Relaxed structures from a DFT study of the fcc Ir(111) / about 15 Å of melt-quenched TaN / fcc Ir(111) junction

They can include metastable forms and reference structures, such as a clean host or a free molecule. Learned potentials proposed many of the starting structures, and made any amorphous part.

The stack (Ir120N48Ta48), relaxed in r2SCAN under constraints:
216
Lattice="9.4182 0 0 -4.7091 8.1564 0 0 0 49" pbc="T T F"
Ir 3.139 0 6.5
Ir 7.849 0 6.5
Ir 0.785 1.359 6.5
Ir 5.494 1.359 6.5
Ir -1.57 2.719 6.5
Ir 3.139 2.719 6.5
Ir 0.785 4.078 6.5
Ir 5.494 4.078 6.5
Ir -1.57 5.438 6.5
Ir 3.139 5.438 6.5
Ir -3.924 6.797 6.5
Ir 0.785 6.797 6.5
Ir 1.57 0 8.72
Ir 6.279 0 8.72
Ir -0.785 1.359 8.72
Ir 3.924 1.359 8.72
Ir 1.57 2.719 8.72
Ir 6.279 2.719 8.72
Ir -0.785 4.078 8.72
Ir 3.924 4.078 8.72
Ir -3.139 5.438 8.72
Ir 1.57 5.438 8.72
Ir -0.785 6.797 8.72
Ir 3.924 6.797 8.72
Ir -0.002 0.004 10.907
Ir 4.707 0.011 10.926
Ir 2.355 1.367 10.915
Ir 7.062 1.361 10.914
Ir 0.01 2.718 10.916
Ir 4.705 2.72 10.918
Ir -2.354 4.077 10.913
Ir 2.361 4.071 10.92
Ir 0.009 5.436 10.92
Ir 4.703 5.426 10.916
Ir -2.362 6.798 10.907
Ir 2.354 6.791 10.913
Ir 3.131 0.005 13.131
Ir 7.847 0.005 13.114
Ir 7.853 2.704 13.117
Ir 0.791 4.077 13.135
Ir 5.501 4.06 13.147
Ir -1.565 5.447 13.102
Ir 3.144 5.437 13.147
Ir 0.791 6.81 13.124
Ir 5.486 6.8 13.105
Ir 0.786 1.356 13.151
Ir 5.503 1.36 13.164
Ir 3.15 2.709 13.162
Ir -0.765 4.02 15.314
Ir 6.231 5.462 15.347
Ir -3.13 8.149 15.325
Ir 6.291 2.746 15.415
Ir 1.578 5.434 15.363
Ir -0.748 6.828 15.36
Ir 3.958 6.825 15.366
Ir 1.622 8.134 15.398
Ir -0.778 1.36 15.548
Ir 3.869 1.362 15.504
Ir 1.557 2.75 15.534
Ir 3.918 4.119 15.522
Ta -1.608 5.379 17.389
Ta 5.077 2.116 17.572
Ta -0.204 2.8 17.633
Ta 0.827 6.856 17.616
Ta 2.394 0.607 17.718
Ta 2.255 4.163 17.706
Ta 4.744 5.54 17.682
Ta 8.115 0.03 17.817
N 6.139 0.581 18.341
N 0.283 4.863 18.326
N 2.826 6.211 18.401
N 4.112 3.629 18.627
N 6.408 4.757 18.602
N -1.183 7.1 18.588
N -4.022 7.446 18.561
N 1.581 2.293 18.701
N 8.39 1.713 19.214
Ta 0.682 0.689 20.148
Ta -2.804 6.308 20.065
Ta 3.808 0.15 20.343
Ta 6.64 0.979 20.301
Ta 2.786 2.997 20.296
Ta 5.624 3.772 20.252
Ta 0.124 5.316 20.324
Ta 3.159 6.507 20.501
N 1.122 7.129 20.521
N 4.701 1.954 20.687
N -1.785 4.48 20.68
Ta -0.853 2.775 21.031
N 3.827 4.615 20.984
N 1.009 3.825 21.367
N 5.062 7.111 21.402
N 2.316 1.389 21.526
N -1.132 6.561 21.607
Ta -2.567 7.769 22.615
Ta 8.318 0.431 22.673
N 5.849 3.613 22.733
N 2.68 6.525 22.694
Ta 0.588 7.238 22.686
N 6.297 0.93 22.809
Ta 4.379 1.897 22.814
Ta 4.602 5.281 22.757
Ta -1.88 4.842 22.856
Ta 1.286 2.583 23.059
N -0.95 2.779 23.133
N 3.16 3.617 23.327
N 0.781 0.674 23.83
N 3.864 0.075 23.915
N -3.055 6.202 23.856
N -0.142 5.576 23.985
Ta 2.091 5.397 24.372
Ta 6.696 2.335 24.472
N 4.262 5.237 24.827
Ta 4.439 7.295 24.976
N 1.403 3.383 25.083
Ta 2.277 0.528 25.389
Ta 3.582 3.314 25.427
Ta -0.372 4.194 25.515
Ta 0.167 7.249 25.556
N 5.977 0.859 25.768
Ta 6.24 5.331 25.763
N 2.454 6.834 25.764
N -1.458 2.563 26.057
N -2.01 7.003 26.414
N 0.523 0.609 26.508
N 5.404 3.432 26.615
Ta 7.828 0.633 26.79
N 2.998 1.775 26.772
N 2.86 4.255 27.157
Ta 4.821 1.288 27.435
Ta 1.872 5.916 27.523
Ta 1.197 2.556 27.633
N 0.322 4.381 27.646
N 0.348 7.363 27.755
Ta 7.057 3.206 27.908
Ta -1.132 5.822 27.946
Ta 4.562 4.999 27.959
Ta -3.661 7.408 28.009
N 3.602 7.001 28.082
N -0.743 1.957 28.329
N 4.177 1.071 29.385
N 5.24 3.817 29.449
N -2.027 7.033 29.386
N -1.563 4.3 29.493
N 1.774 2.745 29.564
N 1.885 5.681 29.707
N 0.422 0.168 29.795
N 6.816 0.407 29.983
Ta 0.404 7.347 30.094
Ta 0.334 4.437 30.212
Ta 3.5 7.013 30.234
Ta 2.351 0.733 30.33
Ta -0.948 1.668 30.297
Ta 3.261 4.09 30.347
Ta 5.581 2.069 30.412
Ta -3 5.448 30.4
Ir -0.409 5.717 32.309
Ir 4.276 0.242 32.431
Ir 4.293 5.692 32.386
Ir -0.397 2.997 32.512
Ir 4.252 2.961 32.543
Ir 8.949 0.241 32.631
Ir 1.899 4.309 32.633
Ir -2.769 7.072 32.591
Ir 1.887 7.063 32.636
Ir 1.903 1.598 32.703
Ir 6.667 1.637 32.713
Ir 6.642 4.308 32.674
Ir 3.501 1.621 34.845
Ir -1.202 4.35 34.835
Ir 3.505 4.347 34.836
Ir 1.146 5.698 34.834
Ir 5.85 5.69 34.831
Ir 3.501 7.041 34.841
Ir -1.21 7.053 34.823
Ir 1.144 0.249 34.862
Ir 5.851 0.256 34.853
Ir 8.234 1.612 34.89
Ir 1.134 2.987 34.87
Ir 5.845 2.971 34.875
Ir 2.715 0.255 37.071
Ir 7.418 0.253 37.072
Ir 0.361 1.619 37.082
Ir 5.057 1.608 37.073
Ir 2.71 2.98 37.071
Ir 7.424 2.978 37.068
Ir 5.069 4.334 37.061
Ir 0.356 4.351 37.071
Ir -1.99 5.7 37.063
Ir 2.709 5.696 37.061
Ir 5.068 7.05 37.063
Ir 0.349 7.055 37.065
Ir 4.28 0.258 39.263
Ir 8.989 0.258 39.263
Ir 1.926 1.617 39.263
Ir 6.635 1.617 39.263
Ir -0.429 2.976 39.263
Ir 4.28 2.976 39.263
Ir 1.926 4.336 39.263
Ir 6.635 4.336 39.263
Ir -0.429 5.695 39.263
Ir 4.28 5.695 39.263
Ir -2.783 7.055 39.263
Ir 1.926 7.055 39.263
Ir 1.141 0.258 41.483
Ir 5.85 0.258 41.483
Ir 3.495 1.617 41.483
Ir 8.205 1.617 41.483
Ir 1.141 2.976 41.483
Ir 5.85 2.976 41.483
Ir -1.214 4.336 41.483
Ir 3.495 4.336 41.483
Ir 1.141 5.695 41.483
Ir 5.85 5.695 41.483
Ir -1.214 7.055 41.483
Ir 3.495 7.055 41.483

The stack (Ir120N48Ta48), relaxed in r2SCAN under constraints:
216
Lattice="9.4182 0 0 -4.7091 8.1564 0 0 0 49" pbc="T T F"
Ir 3.139 0 6.5
Ir 7.849 0 6.5
Ir 0.785 1.359 6.5
Ir 5.494 1.359 6.5
Ir -1.57 2.719 6.5
Ir 3.139 2.719 6.5
Ir 0.785 4.078 6.5
Ir 5.494 4.078 6.5
Ir -1.57 5.438 6.5
Ir 3.139 5.438 6.5
Ir -3.924 6.797 6.5
Ir 0.785 6.797 6.5
Ir 1.57 0 8.72
Ir 6.279 0 8.72
Ir -0.785 1.359 8.72
Ir 3.924 1.359 8.72
Ir 1.57 2.719 8.72
Ir 6.279 2.719 8.72
Ir -0.785 4.078 8.72
Ir 3.924 4.078 8.72
Ir -3.139 5.438 8.72
Ir 1.57 5.438 8.72
Ir -0.785 6.797 8.72
Ir 3.924 6.797 8.72
Ir 4.711 -0.001 10.914
Ir 2.353 1.361 10.912
Ir 7.061 1.356 10.918
Ir 0.003 2.721 10.914
Ir 4.703 2.733 10.911
Ir 2.361 4.087 10.925
Ir 7.064 4.076 10.911
Ir 0.018 5.439 10.91
Ir 4.703 5.437 10.915
Ir -2.354 6.79 10.908
Ir 2.356 6.787 10.923
Ir 4.703 8.149 10.914
Ir 0.781 1.353 13.117
Ir 5.485 1.378 13.114
Ir 3.146 2.71 13.136
Ir 7.848 2.709 13.128
Ir 0.793 4.076 13.141
Ir 5.509 4.078 13.14
Ir -1.552 5.434 13.106
Ir -3.915 6.807 13.127
Ir 0.79 6.8 13.148
Ir -1.573 8.143 13.111
Ir 3.142 8.154 13.138
Ir 3.146 5.425 13.201
Ir 6.296 0.022 15.316
Ir 3.932 1.331 15.349
Ir 1.586 2.72 15.316
Ir -0.793 4.119 15.339
Ir -3.133 5.486 15.293
Ir -0.753 1.378 15.394
Ir -0.802 6.769 15.432
Ir 3.933 6.794 15.403
Ir 1.567 0.028 15.461
Ir 6.253 2.75 15.502
Ir 3.926 4.062 15.558
Ir 1.536 5.453 15.619
Ta 7.752 2.836 17.601
Ta 5.24 5.279 17.595
Ta 2.293 7.327 17.589
Ta 0.67 1.19 17.709
Ta 4.852 2.034 17.696
Ta 2.325 3.762 17.662
Ta -1.608 7.915 17.693
Ta -0.15 5.358 17.772
N 0.287 3.237 18.11
N 0.401 7.795 18.295
N 2.692 1.757 18.415
N 8.186 0.785 18.467
N -2.238 4.654 18.514
N 3.434 5.805 18.455
N -3.504 7.33 18.741
N 5.129 1.731 19.865
Ta 5.951 3.613 19.925
Ta 1.88 5.213 19.922
Ta -2.143 6.188 19.86
N -0.147 5.685 20.025
Ta 7.27 1.032 20.212
Ta 4.427 6.639 20.211
Ta 3.281 2.642 20.387
Ta 0.175 7.841 20.466
N 4.094 4.56 20.634
N 2.302 7.079 20.605
N 7.607 2.867 20.969
N 1.387 3.706 21.054
N 8.893 0.305 21.382
N 3.238 0.539 21.582
N -3.395 6.528 21.637
Ta -0.522 4.355 21.655
Ta 1.277 0.712 22.237
N 6.073 0.732 22.275
Ta 4.882 4.582 22.562
Ta 2.827 7.404 22.692
N -0.168 5.957 22.92
Ta 4.3 1.644 23.016
Ta 7.258 2.345 23.037
N 0.091 2.591 22.971
Ta 1.987 3.55 22.995
N 2.961 5.376 22.975
N -2.285 4.342 23.136
Ta -2.187 6.307 23.292
N 1.46 0.036 24.052
N 3.77 3.262 24.11
N 8.082 0.889 24.291
N 5.36 5.601 24.455
N 4.385 0.476 24.746
Ta 0.342 2.033 24.941
N 6.075 2.534 24.853
N 1.298 4.151 24.888
Ta 0.474 5.967 24.885
N 2.272 6.893 24.95
Ta 4.45 7.415 25.053
Ta 3.345 4.989 25.161
N -1.511 6.112 25.392
Ta 6.362 0.655 25.524
Ta 6.612 4.352 25.546
Ta 2.613 0.079 25.793
Ta 4.232 2.373 26.07
N -0.882 3.13 26.121
N 2.078 2.033 26.273
N 4.09 6.288 26.822
Ta 1.164 3.83 26.94
N 7.256 0.415 27.349
Ta 2.039 6.497 27.441
N 6.653 4.78 27.517
Ta -0.925 6.085 27.469
N -2.585 7.548 27.583
Ta -1.431 3.203 28.114
Ta 4.602 7.967 28.121
N 4.172 2.591 28.206
Ta 4.267 4.727 28.191
Ta 5.556 1 28.37
Ta 2.275 1.539 28.364
N 0.34 2.189 28.44
N 2.202 4.713 28.548
N 0.433 7.096 28.609
Ta -2.872 6.248 29.333
N -1.027 4.905 29.48
N 6.702 2.302 29.58
N 1.518 0.115 29.721
N 8.551 0.17 30.035
N 5.419 4.658 30.006
N 2.443 2.372 30.283
N 4.831 0.765 30.379
Ta -0.106 6.358 30.594
Ta 0.414 1.693 30.722
Ta 4.522 2.875 30.67
Ta 2.041 4.427 30.659
Ta 4.137 6.348 30.796
Ta -2.114 3.862 30.943
N 1.938 6.578 30.9
Ta 6.845 0.57 31.006
Ta 2.927 0.37 31.109
Ir -3.339 6.083 32.634
Ir -1.065 1.962 32.906
Ir 3.669 4.632 32.887
Ir 1.35 6.02 32.901
Ir 1.269 0.629 33.117
Ir 1.296 3.312 33.07
Ir 5.966 3.3 33.076
Ir -1.02 4.727 33.104
Ir 3.705 1.979 33.194
Ir -0.975 7.33 33.189
Ir 3.711 7.372 33.207
Ir 6.013 0.605 33.338
Ir -1.812 3.331 35.345
Ir 2.863 3.323 35.35
Ir 0.563 4.691 35.316
Ir 5.256 4.688 35.295
Ir 2.911 6.032 35.349
Ir 2.886 0.597 35.386
Ir 7.607 0.619 35.399
Ir 0.519 1.961 35.359
Ir 5.236 1.982 35.43
Ir -1.835 6.027 35.351
Ir -4.157 7.39 35.353
Ir 0.535 7.379 35.417
Ir -0.247 0.597 37.58
Ir 4.455 0.592 37.597
Ir 2.096 1.964 37.581
Ir 6.812 1.978 37.594
Ir -0.248 3.328 37.574
Ir 4.455 3.341 37.579
Ir -2.608 4.682 37.576
Ir 2.113 4.681 37.578
Ir -0.25 6.023 37.585
Ir 4.458 6.032 37.577
Ir -2.608 7.392 37.584
Ir 2.118 7.392 37.591
Ir 1.319 0.601 39.778
Ir 6.028 0.601 39.778
Ir -1.036 1.96 39.778
Ir 3.673 1.96 39.778
Ir 1.319 3.32 39.778
Ir 6.028 3.32 39.778
Ir -1.036 4.679 39.778
Ir 3.673 4.679 39.778
Ir -3.39 6.039 39.778
Ir 1.319 6.039 39.778
Ir -1.036 7.398 39.778
Ir 3.673 7.398 39.778
Ir 2.889 0.601 41.998
Ir 7.598 0.601 41.998
Ir 0.534 1.96 41.998
Ir 5.243 1.96 41.998
Ir -1.821 3.32 41.998
Ir 2.889 3.32 41.998
Ir 0.534 4.679 41.998
Ir 5.243 4.679 41.998
Ir -1.821 6.039 41.998
Ir 2.889 6.039 41.998
Ir -4.175 7.398 41.998
Ir 0.534 7.398 41.998

The stack (Ir120N48Ta48), relaxed in r2SCAN under constraints:
216
Lattice="9.4182 0 0 -4.7091 8.1564 0 0 0 49" pbc="T T F"
Ir 3.139 0 6.5
Ir 7.849 0 6.5
Ir 0.785 1.359 6.5
Ir 5.494 1.359 6.5
Ir -1.57 2.719 6.5
Ir 3.139 2.719 6.5
Ir 0.785 4.078 6.5
Ir 5.494 4.078 6.5
Ir -1.57 5.438 6.5
Ir 3.139 5.438 6.5
Ir -3.924 6.797 6.5
Ir 0.785 6.797 6.5
Ir 1.57 0 8.72
Ir 6.279 0 8.72
Ir -0.785 1.359 8.72
Ir 3.924 1.359 8.72
Ir 1.57 2.719 8.72
Ir 6.279 2.719 8.72
Ir -0.785 4.078 8.72
Ir 3.924 4.078 8.72
Ir -3.139 5.438 8.72
Ir 1.57 5.438 8.72
Ir -0.785 6.797 8.72
Ir 3.924 6.797 8.72
Ir -0.003 0.007 10.929
Ir 4.712 0 10.915
Ir 2.348 1.353 10.92
Ir 7.061 1.351 10.921
Ir 0.002 2.723 10.916
Ir 4.708 2.722 10.912
Ir 2.352 4.078 10.911
Ir 7.065 4.073 10.903
Ir 0 5.433 10.919
Ir 4.719 5.446 10.915
Ir -2.357 6.794 10.923
Ir 2.359 6.79 10.907
Ir 5.491 1.378 13.135
Ir 3.136 2.7 13.12
Ir 7.859 2.692 13.125
Ir 0.779 4.076 13.137
Ir 5.517 4.093 13.112
Ir -1.598 5.421 13.127
Ir 3.178 5.436 13.105
Ir 0.812 6.824 13.113
Ir -1.567 8.148 13.137
Ir 0.797 1.351 13.191
Ir -3.921 6.82 13.161
Ir 3.135 8.141 13.161
Ir 3.941 4.079 15.257
Ir 1.6 5.479 15.269
Ir -0.725 6.704 15.289
Ir 3.926 1.403 15.403
Ir 8.599 1.354 15.4
Ir 1.63 2.791 15.4
Ir 6.301 2.786 15.424
Ir -0.854 4.077 15.382
Ir 6.243 0.028 15.454
Ir -3.131 8.14 15.464
Ir 6.256 5.468 15.581
Ir 3.945 6.787 15.636
N 1.753 3.361 17.465
Ta -1.165 7.876 17.477
Ta 0.305 1.881 17.584
Ta 0.185 4.959 17.557
Ta 3.199 4.959 17.573
Ta 5.454 1.73 17.658
Ta 2.657 7.796 17.742
Ta 6.735 4.217 17.866
Ta -3.786 6.968 17.926
N 1.526 6.267 18.29
N 1.885 0.679 18.386
N 4.646 3.527 18.367
N -1.539 5.966 18.41
N -0.722 3.413 18.667
N 8.916 0.425 18.782
Ta 2.863 2.497 18.991
N 4.161 0.856 19.172
Ta 7.577 1.97 19.698
N 2.772 4.459 19.675
Ta 4.844 4.848 20.033
N 6.664 3.885 20.101
N -3.529 6.636 20.161
N 2.226 8.113 20.23
Ta 1.565 6.152 20.311
Ta 2.471 0.018 20.385
Ta -1.101 5.127 20.382
N 1.862 2.165 20.685
Ta 4.16 7.656 20.724
N -0.337 7.057 20.843
Ta 5.262 0.861 20.882
N 4.535 2.753 21.453
N 0.703 4.708 21.551
N 3.401 5.825 21.597
Ta 2.662 3.829 21.762
Ta 6.733 3.065 22.212
Ta 0.711 1.517 22.297
N -1.871 5.065 22.31
N 2.466 0.335 22.434
N 4.232 8.121 22.718
N 5.999 1.081 22.945
N -0.944 2.581 23.172
Ta 3.951 1.988 23.401
Ta -0.05 4.45 23.415
Ta -1.984 6.725 23.385
N 1.788 2.968 23.46
Ta 3.862 6.307 23.561
N 4.09 4.08 23.67
Ta 0.771 7.477 23.882
Ta 7.936 0.906 24.402
N 5.731 6.373 24.381
N 1.319 5.508 24.514
N 3.79 0.213 24.706
N -1.509 5.095 24.913
Ta 5.713 4.137 24.978
Ta 2.636 3.972 25.152
N 0.421 0.942 25.275
N 3.655 5.745 25.507
N 6.882 2.541 25.575
Ta 2.332 0.939 25.907
Ta 5.299 1.311 25.933
Ta 1.945 6.644 26.297
Ta 4.904 7.115 26.279
N 7.78 0.196 26.543
Ta -1.662 5.536 26.723
Ta -0.639 2.021 26.866
N -2.467 7.428 27.03
N 5.751 5.017 27.133
N 2.526 4.375 27.203
N 0.215 6.069 27.25
N 1.197 2.122 27.724
N -1.105 3.826 27.731
N 5.348 1.522 27.968
Ta 3.275 2.51 28.095
Ta 6.286 3.345 28.257
Ta 0.829 4.384 28.308
Ta -0.167 7.783 28.343
Ta 3.814 5.489 28.488
N 4.575 7.393 28.641
Ta 7.255 0.369 28.66
Ta 1.687 0.166 28.955
N 4.539 3.649 29.371
N -1.762 6.96 29.861
N 2.384 1.761 30.031
N 5.559 0.166 30.119
N 7.025 3.817 30.147
N 8.239 1.334 30.244
N 0.842 4.22 30.343
N 3.602 5.647 30.508
Ta 1.651 6.421 30.788
Ta 2.935 3.65 30.867
Ta -0.977 5.318 30.876
Ta 4.172 7.622 30.949
Ta 0.452 2.183 31.036
Ta 5.508 4.867 31.049
Ta 3.672 0.429 31.135
Ta 6.44 1.91 31.08
Ir 4.868 3.604 33.047
Ir 0.164 6.359 33.031
Ir 2.543 2.258 33.107
Ir 2.519 7.704 33.112
Ir 0.193 0.899 33.22
Ir -2.194 5.026 33.222
Ir 4.951 6.374 33.241
Ir 4.923 0.968 33.318
Ir 0.164 3.613 33.288
Ir 2.509 4.985 33.27
Ir -2.161 7.721 33.305
Ir 7.298 2.263 33.37
Ir 1.759 0.898 35.497
Ir 6.487 0.897 35.517
Ir -0.568 2.274 35.536
Ir 4.105 2.276 35.494
Ir 1.758 3.639 35.483
Ir 6.457 3.633 35.502
Ir -0.599 5.001 35.505
Ir 4.109 4.99 35.466
Ir -2.949 6.338 35.522
Ir 1.746 6.36 35.478
Ir -0.589 7.698 35.494
Ir 4.093 7.698 35.515
Ir 3.325 0.912 37.724
Ir 8.042 0.915 37.727
Ir 0.985 2.271 37.725
Ir 5.67 2.27 37.718
Ir -1.384 3.634 37.72
Ir 3.324 3.63 37.707
Ir 0.977 4.989 37.712
Ir 5.672 4.983 37.724
Ir 3.321 6.342 37.716
Ir -1.385 6.351 37.725
Ir -3.74 7.706 37.718
Ir 0.967 7.711 37.714
Ir 0.184 0.911 39.914
Ir 4.893 0.911 39.914
Ir 2.539 2.271 39.914
Ir 7.248 2.271 39.914
Ir 0.184 3.63 39.914
Ir 4.893 3.63 39.914
Ir -2.17 4.989 39.914
Ir 2.539 4.989 39.914
Ir 0.184 6.349 39.914
Ir 4.893 6.349 39.914
Ir -2.17 7.708 39.914
Ir 2.539 7.708 39.914
Ir 1.754 0.911 42.134
Ir 6.463 0.911 42.134
Ir -0.601 2.271 42.134
Ir 4.108 2.271 42.134
Ir 1.754 3.63 42.134
Ir 6.463 3.63 42.134
Ir -0.601 4.989 42.134
Ir 4.108 4.989 42.134
Ir -2.955 6.349 42.134
Ir 1.754 6.349 42.134
Ir -0.601 7.708 42.134
Ir 4.108 7.708 42.134

One of the parted halves (Ir72N48Ta48), relaxed in r2SCAN with the first 24 atoms held:
168
Lattice="9.4182 0 0 -4.7091 8.1564 0 0 0 49" pbc="T T F"
Ir 4.28 0.258 39.263
Ir 8.989 0.258 39.263
Ir 1.926 1.617 39.263
Ir 6.635 1.617 39.263
Ir -0.429 2.976 39.263
Ir 4.28 2.976 39.263
Ir 1.926 4.336 39.263
Ir 6.635 4.336 39.263
Ir -0.429 5.695 39.263
Ir 4.28 5.695 39.263
Ir -2.783 7.055 39.263
Ir 1.926 7.055 39.263
Ir 1.141 0.258 41.483
Ir 5.85 0.258 41.483
Ir 3.495 1.617 41.483
Ir 8.205 1.617 41.483
Ir 1.141 2.976 41.483
Ir 5.85 2.976 41.483
Ir -1.214 4.336 41.483
Ir 3.495 4.336 41.483
Ir 1.141 5.695 41.483
Ir 5.85 5.695 41.483
Ir -1.214 7.055 41.483
Ir 3.495 7.055 41.483
Ir -3.106 5.384 15.342
Ir -0.621 6.756 15.344
Ir -0.644 3.998 15.36
Ir 1.697 5.383 15.429
Ir -3.023 8.049 15.414
Ir 4.032 6.764 15.48
Ir 1.729 8.083 15.536
Ir 3.964 1.238 15.639
Ir -0.65 1.274 15.64
Ir 1.669 2.648 15.648
Ir 6.465 2.685 15.607
Ir 4.034 4.011 15.607
Ta -1.625 5.42 17.311
Ta 5.13 2.155 17.567
Ta -0.214 2.817 17.613
Ta 4.72 5.537 17.638
Ta 0.821 6.871 17.569
Ta 2.273 0.61 17.715
Ta 2.245 4.188 17.68
Ta 8.082 0.031 17.813
N 0.25 4.867 18.302
N 6.092 0.554 18.394
N 2.824 6.224 18.416
N -1.216 7.127 18.536
N -4.037 7.473 18.546
N 4.092 3.634 18.63
N 6.405 4.772 18.557
N 1.528 2.312 18.714
N 8.351 1.728 19.207
Ta -2.811 6.329 20.027
Ta 0.63 0.699 20.179
Ta 5.598 3.794 20.215
Ta 3.798 0.162 20.322
Ta 6.621 0.981 20.324
Ta 2.774 2.984 20.271
Ta 0.1 5.321 20.319
Ta 3.165 6.508 20.505
N 1.119 7.105 20.536
N 4.689 1.966 20.696
N -1.816 4.495 20.656
Ta -0.887 2.791 21.037
N 3.806 4.611 20.983
N 0.984 3.826 21.34
N 5.056 7.103 21.406
N 2.298 1.393 21.52
N -1.15 6.57 21.593
Ta -2.584 7.77 22.601
Ta 8.301 0.443 22.684
N 5.84 3.619 22.744
N 2.677 6.536 22.71
Ta 0.572 7.242 22.686
N 6.283 0.937 22.804
Ta 4.367 1.898 22.81
Ta 4.588 5.267 22.758
Ta -1.888 4.855 22.854
Ta 1.267 2.588 23.049
N -0.963 2.79 23.138
N 3.143 3.615 23.322
N 0.775 0.681 23.827
N 3.845 0.077 23.909
N -3.075 6.205 23.85
N -0.151 5.578 23.978
Ta 2.079 5.406 24.378
Ta 6.679 2.346 24.475
N 4.248 5.236 24.825
Ta 4.434 7.295 24.97
N 1.39 3.384 25.076
Ta 2.267 0.535 25.388
Ta 3.571 3.314 25.425
Ta -0.383 4.195 25.51
Ta 0.153 7.251 25.553
N 5.964 0.862 25.764
Ta 6.232 5.333 25.76
N 2.446 6.843 25.767
N -1.469 2.567 26.059
N -2.022 7.007 26.411
N 0.511 0.606 26.503
N 5.395 3.432 26.609
Ta 7.816 0.633 26.781
N 2.98 1.782 26.776
N 2.855 4.276 27.13
Ta 4.805 1.288 27.43
Ta 1.864 5.918 27.527
Ta 1.17 2.552 27.634
N 0.311 4.382 27.647
N 0.338 7.365 27.75
Ta 7.045 3.207 27.907
Ta -1.143 5.822 27.944
Ta 4.553 5.002 27.955
Ta -3.671 7.409 28.007
N 3.592 7.006 28.084
N -0.757 1.954 28.329
N 4.169 1.069 29.382
N 5.23 3.815 29.443
N -2.037 7.034 29.384
N -1.572 4.301 29.492
N 1.77 2.748 29.556
N 1.877 5.682 29.707
N 0.415 0.171 29.793
N 6.806 0.407 29.985
Ta 0.395 7.347 30.093
Ta 0.325 4.438 30.21
Ta 3.494 7.015 30.234
Ta 2.343 0.733 30.329
Ta -0.96 1.669 30.3
Ta 3.253 4.093 30.347
Ta 5.57 2.069 30.411
Ta -3.01 5.448 30.399
Ir -0.412 5.718 32.308
Ir 4.272 0.243 32.431
Ir 4.29 5.694 32.386
Ir -0.401 2.998 32.511
Ir 4.249 2.962 32.543
Ir 8.946 0.242 32.63
Ir 1.895 4.309 32.632
Ir -2.772 7.073 32.59
Ir 1.884 7.064 32.635
Ir 1.901 1.599 32.702
Ir 6.663 1.638 32.711
Ir 6.639 4.309 32.673
Ir 3.499 1.621 34.845
Ir 3.503 4.348 34.835
Ir -1.204 4.35 34.834
Ir 1.145 5.699 34.834
Ir 5.848 5.691 34.831
Ir 3.499 7.041 34.84
Ir -1.212 7.054 34.822
Ir 1.142 0.249 34.861
Ir 5.849 0.257 34.852
Ir 8.231 1.613 34.889
Ir 1.132 2.988 34.87
Ir 5.843 2.972 34.875
Ir 2.713 0.255 37.07
Ir 7.416 0.254 37.071
Ir 0.36 1.619 37.082
Ir 5.056 1.608 37.072
Ir 2.709 2.981 37.071
Ir 7.423 2.979 37.068
Ir 5.068 4.334 37.061
Ir 0.355 4.351 37.071
Ir -1.991 5.7 37.063
Ir 2.708 5.696 37.061
Ir 5.067 7.05 37.063
Ir 0.348 7.056 37.064

One of the parted halves (Ir48), relaxed in r2SCAN with the first 24 atoms held:
48
Lattice="9.4182 0 0 -4.7091 8.1564 0 0 0 49" pbc="T T F"
Ir 3.139 0 6.5
Ir 7.849 0 6.5
Ir 0.785 1.359 6.5
Ir 5.494 1.359 6.5
Ir -1.57 2.719 6.5
Ir 3.139 2.719 6.5
Ir 0.785 4.078 6.5
Ir 5.494 4.078 6.5
Ir -1.57 5.438 6.5
Ir 3.139 5.438 6.5
Ir -3.924 6.797 6.5
Ir 0.785 6.797 6.5
Ir 1.57 0 8.72
Ir 6.279 0 8.72
Ir -0.785 1.359 8.72
Ir 3.924 1.359 8.72
Ir 1.57 2.719 8.72
Ir 6.279 2.719 8.72
Ir -0.785 4.078 8.72
Ir 3.924 4.078 8.72
Ir -3.139 5.438 8.72
Ir 1.57 5.438 8.72
Ir -0.785 6.797 8.72
Ir 3.924 6.797 8.72
Ir 0.003 0 10.904
Ir 4.712 0 10.903
Ir 2.357 1.36 10.904
Ir 7.067 1.36 10.904
Ir 0.003 2.718 10.904
Ir 4.712 2.719 10.904
Ir -2.351 4.078 10.904
Ir 2.358 4.078 10.904
Ir 0.003 5.437 10.904
Ir 4.712 5.438 10.904
Ir -2.352 6.797 10.904
Ir 2.357 6.797 10.904
Ir 7.848 0 13.084
Ir 0.783 1.359 13.085
Ir 5.492 1.36 13.084
Ir -1.571 2.719 13.085
Ir 3.139 2.719 13.085
Ir 0.785 4.078 13.084
Ir 5.494 4.079 13.084
Ir -1.571 5.437 13.084
Ir 3.139 5.438 13.084
Ir -3.924 6.798 13.084
Ir 0.785 6.798 13.083
Ir -1.57 8.155 13.083
